Relaxed crystal structures

TiGe (Pnma), relaxed in r2SCAN+rVV10:
{"group": "Pnma", "cell": {"a": 6.665, "b": 3.723, "c": 5.095}, "sites": [["Ti", "4c", 0.1772, 0.25, 0.134], ["Ge", "4c", 0.0502, 0.25, 0.6593]]}

TiZn4 (Imma), relaxed in r2SCAN+rVV10:
{"group": "Imma", "cell": {"a": 4.107, "b": 5.523, "c": 12.688}, "sites": [["Ti", "4e", 0, 0.25, 0.3933], ["Zn", "4a", 0, 0, 0], ["Zn", "4e", 0, 0.25, 0.6102], ["Zn", "8h", 0, 0.0058, 0.1986]]}

TiZn4 (R-3m), relaxed in r2SCAN+rVV10:
{"group": "R-3m", "cell": {"a": 4.171, "c": 14.425}, "sites": [["Ti", "3a", 0, 0, 0], ["Zn", "6c", 0, 0, 0.2039], ["Zn", "6c", 0, 0, 0.4083]]}

TiZn4 (I4/m), no spin, relaxed in r2SCAN+rVV10:
{"group": "I4/m", "cell": {"a": 5.968, "c": 4.063}, "sites": [["Ti", "2a", 0, 0, 0], ["Zn", "8h", 0.1993, 0.4378, 0]]}

TiZn4 (Imma), relaxed in PBEsol:
{"group": "Imma", "cell": {"a": 4.097, "b": 5.514, "c": 12.678}, "sites": [["Ti", "4e", 0, 0.25, 0.3933], ["Zn", "4a", 0, 0, 0], ["Zn", "4e", 0, 0.25, 0.6098], ["Zn", "8h", 0, 0.0058, 0.1983]]}

Hf3Ge2 (P4/mbm), relaxed in r2SCAN+rVV10:
{"group": "P4/mbm", "cell": {"a": 7.096, "c": 3.687}, "sites": [["Hf", "2a", 0, 0, 0], ["Hf", "4h", 0.17, 0.67, 0.5], ["Ge", "4g", 0.3694, 0.8694, 0]]}

Pd3Au4 (Immm), relaxed in r2SCAN+rVV10:
{"group": "Immm", "cell": {"a": 2.855, "b": 3.945, "c": 19.993}, "sites": [["Pd", "2a", 0, 0, 0], ["Pd", "4i", 0, 0, 0.1424], ["Au", "4i", 0, 0, 0.287], ["Au", "4i", 0, 0, 0.4291]]}

ScPd8 (I4/mmm), relaxed in r2SCAN+rVV10:
{"group": "I4/mmm", "cell": {"a": 8.322, "c": 3.911}, "sites": [["Sc", "2a", 0, 0, 0], ["Pd", "8h", 0.3333, 0.3333, 0], ["Pd", "8i", 0.3328, 0, 0]]}

Au (Fm-3m), no spin, relaxed in r2SCAN+rVV10:
{"group": "Fm-3m", "cell": {"a": 4.1}, "sites": [["Au", "4a", 0, 0, 0]]}
